Relaxed point defects in Ti4Ni2P3 (Amm2)

Each is one defect in a periodic cell, named by the atoms that it adds and removes. Nearby atoms may have rearranged, and its site needn't be the most stable one. Unless it was free, the lattice is the bulk crystal's, which may come from another functional.

One interstitial P atom (Ni16P25Ti32), relaxed in r2SCAN with the lattice free:
73
Lattice="6.959 0.0001 6.2918 6.959 -0.0001 -6.2918 0 10.9687 0" pbc="T T T"
P 6.961 5.46 -5.564
Ti 6.961 2.452 -4.114
Ti 6.961 8.469 -4.114
Ti 5.328 10.944 -4.041
Ti 8.594 10.944 -4.041
Ti 6.961 5.46 -3.147
P 5.153 3.694 -2.662
P 8.769 3.694 -2.662
P 5.153 7.226 -2.662
P 8.769 7.226 -2.662
P 3.476 10.945 -2.458
P 10.447 10.945 -2.458
P 6.961 1.052 -2.323
P 6.961 9.868 -2.323
Ni 4.964 1.56 -1.764
Ni 8.958 1.56 -1.764
Ni 4.964 9.36 -1.764
Ni 8.958 9.36 -1.764
Ti 1.714 5.46 -0.991
Ti 5.22 5.46 -0.984
Ti 8.703 5.46 -0.984
Ti 12.209 5.46 -0.991
Ti 6.961 3.211 -0.782
Ti 6.961 7.71 -0.782
Ti 3.438 3.268 -0.72
Ti 10.484 3.268 -0.72
Ti 3.438 7.652 -0.72
Ti 10.484 7.652 -0.72
Ti 6.961 10.945 -0.11
Ti 0.002 10.945 0.002
Ti 3.47 10.945 0.009
Ti 10.452 10.945 0.009
P 1.763 1.804 0.507
P 12.159 1.804 0.507
P 5.189 1.853 0.531
P 8.733 1.853 0.531
P 1.763 9.116 0.507
P 5.189 9.068 0.531
P 8.733 9.068 0.531
P 12.159 9.116 0.507
P 3.507 5.46 0.691
P 6.961 5.46 0.689
P 10.415 5.46 0.691
Ni 1.786 4.097 1.331
Ni 5.242 4.056 1.341
Ni 8.68 4.056 1.341
Ni 12.136 4.097 1.331
Ni 1.786 6.823 1.331
Ni 12.137 6.823 1.331
Ni 5.242 6.865 1.341
Ni 8.68 6.865 1.341
Ti 5.219 10.945 2.139
Ti 8.703 10.945 2.139
Ti 3.506 2.23 2.387
Ti 6.961 2.208 2.363
Ti 10.416 2.23 2.387
Ti 3.506 8.691 2.386
Ti 6.961 8.713 2.363
Ti 10.416 8.691 2.386
Ti 3.537 5.46 3.137
Ti 6.961 5.46 3.138
Ti 10.385 5.46 3.137
P 5.238 3.612 3.653
P 8.684 3.612 3.653
P 5.238 7.309 3.653
P 8.684 7.309 3.653
P 6.961 10.945 3.835
Ni 5.236 1.378 4.492
Ni 8.687 1.378 4.492
Ni 5.236 9.543 4.492
Ni 8.687 9.543 4.492
Ti 6.961 3.217 5.528
Ti 6.961 7.704 5.528
